Computed properties of Cr6MnCoSn4 (I4mm)

Cr6MnCoSn4 was derived from Cr3MnGa2 (P4mm; itself a constructed crystal) by replacing Ga by Sn, then replacing 50% of the Mn by Co in an ordered pattern.

We optimised the atoms and lattice with plane-wave PBEsol in our DFT code, keeping the symmetry. For comparison we relaxed it with the machine-learned potential PET-OMat-S and LDA (VASP).

Computing times, on virtual CPUs of a shared AMD EPYC server
Method | k-points | One run
PBEsol (our DFT code) | 7×7×7 | 3.1 min on 1 CPU
LDA (VASP) | 7×7×7 | not given
r2SCAN (GPAW) | 7×7×7 | not given
PET-OMat-S | n/a | under 1 s on 1 CPU
PBEsol+DMFT (w2dynamics) | 8×8×8 | not given
One run is the wall time to compute the 12-atom cell from scratch, at fixed geometry with those k-points, plus any analysis of its bands, orbitals and charges, which differs between methods. DMFT's k-points and times are for primitive cells, which can have fewer atoms, and one run covers its bands and all the iterations of its loop.

The formation energy's elemental references include antiferromagnetic fcc Mn. The density of states is a broadened average over interpolated bands, and can be 20% or more from the value at the Fermi level itself. Bulk Cr6MnCoSn4 was computed with parallel spins. At its relaxed geometry under PBEsol, one antiparallel start ends within 15 meV per magnetic atom, so the true order is left open.

Tetragonal, I4mm (No. 107), with a = 4.318 Å, c = 17.948 Å
Cr 4b (0, 1/2, 0.0003), 4b (0, 1/2, 0.1841), 2a (0, 0, 0.2479), 2a (0, 0, 0.7477)
Co 2a (0, 0, 0.4222)
Mn 2a (0, 0, 0.9351)
Sn 4b (0, 1/2, 0.3420), 2a (0, 0, 0.0917), 2a (0, 0, 0.5903)

Property | Method and value
Formation energy (eV/atom) | PET-OMat-S gives 0.299, LDA gives 0.272
Volume per atom (Å³) | PET-OMat-S gives 14.86, LDA gives 13.51
Bulk modulus (GPa) | PET-OMat-S gives 47
Density of states within 0.4 eV of E_F (states/eV per atom) | LDA gives 1.09

Local-orbital LDA in the program CP2K has no result, as it didn't converge within the allowed steps. The hybrid HSE06 in our DFT code has no result, as its electronic state failed the program's own checks. Dynamical mean-field theory (PBEsol+DMFT in w2dynamics; U = 7.3 eV and J = 0.88 eV on Co d; U = 4.5 eV and J = 0.7 eV on Cr d; U = 6 eV and J = 0.76 eV on Mn d) describes the paramagnet at 600 K. Such results depend on U and J. The paramagnet is a metal whose quasiparticles are damped, so its mass enhancement is rough. It has a mass enhancement of 2.2 and unscreened d moments of up to 1.6 μB.

At 0 K, PET-OMat-S finds no imaginary vibration in a supercell of 48 atoms. In PBEsol it is unstable against its elements.